Relaxed structures: P42/m La2Pd2O5(110) on I41/amd SrCu2O2(100)

1 cell of La2Pd2O5(110) on 1 of SrCu2O2(100), with [001] along [010]; the film is strained by +4.1% and −3.4% in the plane and +0.1% along its normal. The learned potential PET-MAD placed the film on the substrate, for up to three pairs of terminations. DFT then relaxed up to 6 Å on each side of the interface, with the rest of the substrate held and the rest of the film rigid, and the same atoms of each slab alone.

The interface (28 Cu, 20 La, 78 O, 20 Pd and 14 Sr atoms), relaxed in r2SCAN+rVV10:
160
Lattice="5.4182 0 0 0 9.8326 0 0 0 56" pbc="T T F"
Cu 5.415 0.547 7.322
O 5.417 2.386 7.779
Cu 1.364 8.477 7.847
Sr 2.707 2.336 7.905
O 2.704 4.696 7.916
Sr 0.001 4.889 7.881
Cu 4.051 8.473 7.85
O 0 7.284 8.024
O 2.708 9.695 8.027
Cu 2.71 5.971 9.195
Cu 0 1.541 9.489
O 2.712 7.276 10.516
O 5.416 0.026 10.624
O 2.71 2.389 10.58
Cu 1.355 3.643 10.573
Cu 4.063 3.644 10.573
O 0 4.889 10.609
Sr 5.417 7.349 10.573
Sr 2.709 9.758 10.597
Cu 2.71 6.097 11.916
Cu 0.001 1.19 12.014
O 2.709 0.013 13.312
O 0 2.471 13.312
Sr 2.709 2.458 13.312
Sr 0 4.916 13.312
O 2.709 4.903 13.312
O 0 7.361 13.312
Cu 1.355 8.604 13.312
Cu 4.064 8.604 13.312
Cu 0 1.229 14.666
Cu 2.709 6.145 14.666
Sr 2.709 0 16.021
O 2.709 2.445 16.021
Cu 1.355 3.687 16.021
Cu 4.064 3.687 16.021
O 0 4.929 16.021
Sr 0 7.374 16.021
O 2.709 7.388 16.021
O 0 9.819 16.021
Cu 0 1.229 17.375
Cu 2.709 6.145 17.375
O 2.709 0.013 18.73
O 0 2.471 18.73
Sr 2.709 2.458 18.73
Sr 0 4.916 18.73
O 2.709 4.903 18.73
O 0 7.361 18.73
Cu 1.355 8.604 18.73
Cu 4.064 8.604 18.73
Cu 0.001 1.15 19.991
Cu 2.71 6.071 20.149
O 2.712 2.476 21.338
Sr 0.002 7.386 21.345
Sr 2.711 0.022 21.445
O 0.002 9.797 21.383
Cu 1.369 3.719 21.487
Cu 4.056 3.719 21.487
O 2.711 7.325 21.495
O 0.003 4.968 21.567
Cu 0.004 1.414 22.522
Cu 2.713 6.173 22.923
O 0.005 2.604 23.884
O 2.714 9.645 23.882
Sr 0.005 4.931 24.191
O 2.715 5.028 24.334
Cu 1.341 8.577 24.411
Cu 4.088 8.578 24.411
Sr 2.714 2.379 24.51
Cu 0.005 0.826 24.83
O 0.005 7.448 25.017
O 1.302 1.4 26.342
O 4.127 1.4 26.342
La 2.715 6.256 26.419
Pd 0.005 2.893 26.806
O 1.346 4.397 27.133
O 4.083 4.397 27.133
La 0.006 9.159 27.403
Pd 2.715 0.983 27.715
O 1.362 7.305 28.037
O 4.068 7.305 28.037
Pd 2.714 3.802 28.52
La 0.006 5.521 28.888
O 1.371 0.416 29.128
O 4.059 0.416 29.128
Pd 0.005 1.904 29.477
La 2.715 8.086 29.846
O 1.331 3.368 29.958
O 4.097 3.368 29.958
O 1.331 6.284 30.937
O 4.099 6.285 30.937
La 2.714 1.574 31.053
Pd 0.007 7.723 31.467
O 1.39 9.177 31.85
O 4.04 9.178 31.849
La 0.004 4.145 32.066
Pd 2.715 5.87 32.363
O 1.354 2.345 32.821
O 4.075 2.346 32.819
Pd 2.716 8.654 33.275
La 0.005 0.547 33.567
O 1.389 5.341 33.786
O 4.039 5.343 33.786
Pd 0.005 6.796 34.167
La 2.715 3.141 34.579
O 1.323 8.244 34.702
O 4.107 8.245 34.702
O 1.321 1.357 35.663
O 4.108 1.358 35.661
La 2.714 6.467 35.785
Pd 0.007 2.807 36.193
O 1.39 4.261 36.576
O 4.04 4.262 36.575
La 0.004 9.062 36.791
Pd 2.715 0.954 37.089
O 1.354 7.261 37.546
O 4.075 7.263 37.545
Pd 2.716 3.738 38.001
La 0.005 5.463 38.292
O 1.389 0.425 38.512
O 4.039 0.427 38.512
Pd 0.005 1.88 38.893
La 2.715 8.058 39.305
O 1.323 3.327 39.428
O 4.107 3.328 39.428
O 1.321 6.273 40.388
O 4.108 6.274 40.387
La 2.714 1.55 40.511
Pd 0.007 7.723 40.919
O 1.39 9.177 41.301
O 4.04 9.178 41.3
La 0.004 4.145 41.517
Pd 2.715 5.87 41.815
O 1.354 2.345 42.272
O 4.075 2.346 42.271
Pd 2.716 8.654 42.726
La 0.005 0.547 43.018
O 1.389 5.341 43.238
O 4.039 5.343 43.238
Pd 0.005 6.796 43.619
La 2.713 3.154 43.993
O 1.341 8.218 44.167
O 4.087 8.214 44.168
O 1.325 1.338 45.075
O 4.1 1.335 45.075
La 2.713 6.43 45.296
Pd 0.002 2.802 45.544
O 1.361 4.285 45.941
O 4.061 4.284 45.943
La 0.001 9.022 46.172
Pd 2.71 0.932 46.488
O 1.369 7.284 47.209
O 4.059 7.287 47.212
Pd 2.71 3.676 47.364
La 0.001 5.129 47.748
O 1.334 0.38 47.879
O 4.084 0.377 47.877
Pd 5.418 1.92 48.282
La 2.709 8.509 48.549
O 1.293 3.371 48.7
O 4.124 3.371 48.702

The strained slab of P42/m La2Pd2O5(110) alone (20 La, 50 O and 20 Pd atoms), relaxed in r2SCAN+rVV10:
90
Lattice="5.4182 0 0 0 9.8326 0 0 0 35.84" pbc="T T F"
O 1.291 1.342 6.765
O 4.141 1.342 6.765
La 2.717 6.104 6.915
Pd 0.007 2.826 7.159
O 1.349 4.373 7.57
O 4.083 4.373 7.57
La 0.007 9.442 7.739
Pd 2.716 1.05 8.109
O 1.372 7.284 8.273
O 4.061 7.284 8.273
Pd 2.716 3.809 8.956
La 0.008 5.523 9.268
O 1.367 0.456 9.535
O 4.066 0.456 9.535
Pd 0.007 1.947 9.904
La 2.717 8.128 10.156
O 1.328 3.412 10.384
O 4.104 3.412 10.384
O 1.343 6.339 11.292
O 4.091 6.339 11.292
La 2.716 1.595 11.447
Pd 0.009 7.759 11.84
O 1.392 9.213 12.223
O 4.042 9.214 12.222
La 0.006 4.181 12.438
Pd 2.716 5.906 12.736
O 1.356 2.38 13.194
O 4.077 2.382 13.192
Pd 2.718 8.69 13.648
La 0.007 0.583 13.94
O 1.391 5.377 14.159
O 4.041 5.379 14.159
Pd 0.007 6.832 14.54
La 2.717 3.177 14.952
O 1.325 8.279 15.075
O 4.109 8.28 15.075
O 1.322 1.393 16.035
O 4.11 1.394 16.034
La 2.716 6.503 16.158
Pd 0.009 2.843 16.566
O 1.392 4.296 16.948
O 4.042 4.298 16.947
La 0.006 9.097 17.164
Pd 2.716 0.989 17.462
O 1.356 7.297 17.919
O 4.077 7.298 17.918
Pd 2.718 3.773 18.373
La 0.007 5.499 18.665
O 1.391 0.461 18.885
O 4.041 0.463 18.885
Pd 0.007 1.915 19.266
La 2.717 8.093 19.678
O 1.325 3.363 19.801
O 4.109 3.364 19.801
O 1.322 6.309 20.761
O 4.11 6.31 20.76
La 2.716 1.586 20.883
Pd 0.009 7.759 21.292
O 1.392 9.213 21.674
O 4.042 9.214 21.673
La 0.006 4.181 21.89
Pd 2.716 5.906 22.188
O 1.356 2.38 22.645
O 4.077 2.382 22.644
Pd 2.718 8.69 23.099
La 0.007 0.583 23.391
O 1.391 5.377 23.611
O 4.041 5.379 23.611
Pd 0.007 6.832 23.992
La 2.715 3.19 24.366
O 4.089 8.249 24.541
O 1.343 8.253 24.54
O 1.327 1.374 25.448
O 4.102 1.371 25.447
La 2.715 6.466 25.669
Pd 0.004 2.838 25.917
O 1.363 4.32 26.314
O 4.063 4.319 26.316
La 0.003 9.058 26.545
Pd 2.712 0.968 26.861
O 1.371 7.32 27.582
O 4.061 7.323 27.585
Pd 2.712 3.711 27.737
La 0.003 5.164 28.121
O 4.086 0.413 28.25
O 1.336 0.415 28.252
Pd 0.001 1.956 28.655
La 2.711 8.545 28.922
O 1.295 3.407 29.073
O 4.126 3.407 29.075

The interface (28 Cu, 20 La, 78 O, 20 Pd and 14 Sr atoms), relaxed in r2SCAN+rVV10:
160
Lattice="5.4182 0 0 0 9.8326 0 0 0 56" pbc="T T F"
Cu 5.415 0.547 6.813
O 5.417 2.386 7.27
Cu 1.364 8.477 7.338
Cu 4.051 8.473 7.341
Sr 2.707 2.336 7.396
O 2.704 4.696 7.407
Sr 0.001 4.889 7.372
O 0 7.284 7.515
O 2.708 9.695 7.518
Cu 2.71 5.971 8.686
Cu 0 1.541 8.98
O 2.712 7.276 10.007
O 5.416 0.026 10.115
O 2.71 2.389 10.071
Cu 1.355 3.643 10.064
Cu 4.063 3.644 10.064
O 0 4.889 10.1
Sr 5.417 7.349 10.063
Sr 2.709 9.758 10.088
Cu 2.71 6.097 11.407
Cu 0.001 1.19 11.505
O 2.709 0.013 12.803
O 0 2.471 12.803
Sr 2.709 2.458 12.803
Sr 0 4.916 12.803
O 2.709 4.903 12.803
O 0 7.361 12.803
Cu 1.355 8.604 12.803
Cu 4.064 8.604 12.803
Cu 0 1.229 14.157
Cu 2.709 6.145 14.157
Sr 2.709 0 15.512
O 2.709 2.445 15.512
Cu 1.355 3.687 15.512
Cu 4.064 3.687 15.512
O 0 4.929 15.512
Sr 0 7.374 15.512
O 2.709 7.388 15.512
O 0 9.819 15.512
Cu 0 1.229 16.866
Cu 2.709 6.145 16.866
O 2.709 0.013 18.221
O 0 2.471 18.221
Sr 2.709 2.458 18.221
Sr 0 4.916 18.221
O 2.709 4.903 18.221
O 0 7.361 18.221
Cu 1.355 8.604 18.221
Cu 4.064 8.604 18.221
Cu 2.709 6.217 19.501
Cu 0 1.287 19.627
O 2.714 2.452 20.789
Cu 1.339 3.635 20.949
Sr 0 7.399 20.895
O 2.707 7.421 20.89
Sr 2.708 0.073 20.965
O 5.417 0.103 21.031
Cu 4.089 3.636 20.953
O 0.006 4.91 20.966
Cu 2.715 6.016 22.069
Cu 0.004 1.437 22.34
O 2.727 4.774 23.383
O 5.409 7.332 23.507
Sr 0.021 4.716 23.582
Cu 1.332 8.582 23.64
Cu 4.082 8.597 23.636
O 2.701 9.79 23.564
O 0.013 2.27 24.044
Sr 2.727 2.498 24.31
Cu 0.011 0.478 24.575
La 2.743 6.323 25.282
O 1.395 4.345 25.904
O 4.085 4.349 25.903
Pd 0.033 5.727 26.544
O 1.361 7.18 26.956
O 4.124 7.18 26.958
La 0.03 2.353 27.165
Pd 2.74 3.982 27.394
O 1.356 0.645 27.757
O 4.125 0.642 27.756
Pd 2.742 6.736 28.371
La 0.033 8.725 28.434
O 1.415 3.498 28.822
O 4.066 3.499 28.822
Pd 0.032 4.955 29.222
La 2.741 1.252 29.517
O 1.352 6.372 29.757
O 4.13 6.372 29.757
O 1.349 9.327 30.631
O 4.135 9.328 30.632
La 2.741 4.564 30.826
Pd 0.034 0.942 31.176
O 1.417 2.396 31.559
O 4.067 2.397 31.558
La 0.031 7.197 31.775
Pd 2.741 8.921 32.072
O 1.381 5.396 32.53
O 4.103 5.398 32.528
Pd 2.743 1.873 32.984
La 0.032 3.598 33.276
O 1.416 8.393 33.495
O 4.066 8.395 33.495
Pd 0.032 0.015 33.876
La 2.742 6.193 34.288
O 1.35 1.462 34.411
O 4.134 1.463 34.411
O 1.347 4.408 35.372
O 4.135 4.409 35.37
La 2.741 9.518 35.494
Pd 0.034 5.859 35.902
O 1.417 7.312 36.285
O 4.067 7.313 36.284
La 0.031 2.28 36.5
Pd 2.741 4.005 36.798
O 1.381 0.48 37.255
O 4.103 0.481 37.254
Pd 2.743 6.789 37.71
La 0.032 8.515 38.001
O 1.416 3.476 38.221
O 4.066 3.478 38.221
Pd 0.032 4.931 38.602
La 2.742 1.276 39.014
O 1.35 6.379 39.137
O 4.134 6.38 39.137
O 1.347 9.324 40.097
O 4.135 9.325 40.096
La 2.741 4.602 40.219
Pd 0.034 0.942 40.628
O 1.417 2.396 41.01
O 4.067 2.397 41.009
La 0.031 7.197 41.226
Pd 2.741 8.921 41.524
O 1.381 5.396 41.981
O 4.103 5.398 41.98
Pd 2.743 1.873 42.435
La 0.032 3.598 42.727
O 1.416 8.393 42.947
O 4.066 8.395 42.947
Pd 0.032 0.015 43.328
La 2.741 6.234 43.701
O 1.344 1.471 43.855
O 4.14 1.468 43.856
O 1.358 4.404 44.789
O 4.122 4.401 44.788
La 2.739 9.553 44.991
Pd 0.03 5.833 45.311
O 1.4 7.303 45.686
O 4.079 7.303 45.686
La 0.031 2.087 46.061
Pd 2.739 4.031 46.182
O 1.341 0.342 46.683
O 4.133 0.344 46.689
Pd 2.737 6.818 47.091
La 0.027 8.499 47.364
O 1.39 3.61 47.661
O 4.085 3.606 47.663
Pd 0.028 5.053 48.06
O 1.397 6.443 48.578
O 4.076 6.442 48.579
La 2.735 4.665 49.179

The strained slab of P42/m La2Pd2O5(110) alone (20 La, 50 O and 20 Pd atoms), relaxed in r2SCAN+rVV10:
90
Lattice="5.4182 0 0 0 9.8326 0 0 0 38.4" pbc="T T F"
La 2.744 6.161 7.274
O 1.406 4.379 7.887
O 4.081 4.378 7.888
Pd 0.034 5.753 8.432
O 1.398 7.198 8.803
O 4.09 7.198 8.803
La 0.035 2.322 9.099
Pd 2.744 3.987 9.369
O 1.348 0.632 9.758
O 4.14 0.632 9.758
Pd 2.744 6.764 10.276
La 0.035 8.717 10.394
O 1.401 3.49 10.772
O 4.086 3.49 10.772
Pd 0.034 4.963 11.143
La 2.744 1.254 11.482
O 1.358 6.389 11.67
O 4.128 6.389 11.67
O 1.347 9.323 12.587
O 4.142 9.323 12.587
La 2.743 4.575 12.759
Pd 0.036 0.947 13.124
O 1.419 2.4 13.507
O 4.069 2.401 13.505
La 0.033 7.201 13.722
Pd 2.744 8.926 14.02
O 1.383 5.401 14.477
O 4.105 5.402 14.476
Pd 2.745 1.877 14.931
La 0.034 3.603 15.223
O 1.418 8.397 15.443
O 4.068 8.399 15.443
Pd 0.035 0.019 15.824
La 2.744 6.197 16.236
O 1.352 1.467 16.359
O 4.136 1.468 16.359
O 1.35 4.412 17.319
O 4.137 4.414 17.318
La 2.744 9.523 17.441
Pd 0.036 5.863 17.85
O 1.419 7.317 18.232
O 4.069 7.318 18.231
La 0.033 2.285 18.448
Pd 2.744 4.009 18.746
O 1.383 0.484 19.203
O 4.105 0.486 19.202
Pd 2.745 6.793 19.657
La 0.034 8.519 19.949
O 1.418 3.481 20.169
O 4.068 3.483 20.169
Pd 0.035 4.935 20.55
La 2.744 1.281 20.962
O 1.352 6.383 21.084
O 4.136 6.384 21.084
O 1.35 9.329 22.045
O 4.137 9.33 22.043
La 2.744 4.606 22.167
Pd 0.036 0.947 22.575
O 1.419 2.4 22.958
O 4.069 2.401 22.957
La 0.033 7.201 23.174
Pd 2.744 8.926 23.471
O 1.383 5.401 23.929
O 4.105 5.402 23.927
Pd 2.745 1.877 24.383
La 0.034 3.603 24.675
O 1.418 8.397 24.895
O 4.068 8.399 24.894
Pd 0.035 0.019 25.275
La 2.743 6.239 25.649
O 1.346 1.475 25.802
O 4.142 1.472 25.804
O 1.36 4.409 26.737
O 4.124 4.406 26.736
La 2.741 9.558 26.939
Pd 0.032 5.838 27.258
O 1.402 7.308 27.634
O 4.081 7.307 27.633
La 0.033 2.091 28.009
Pd 2.741 4.035 28.13
O 1.343 0.346 28.63
O 4.136 0.348 28.636
Pd 2.74 6.822 29.038
La 0.029 8.503 29.311
O 1.392 3.615 29.609
O 4.088 3.61 29.61
Pd 0.03 5.058 30.007
O 1.399 6.447 30.526
O 4.079 6.446 30.526
La 2.737 4.669 31.127
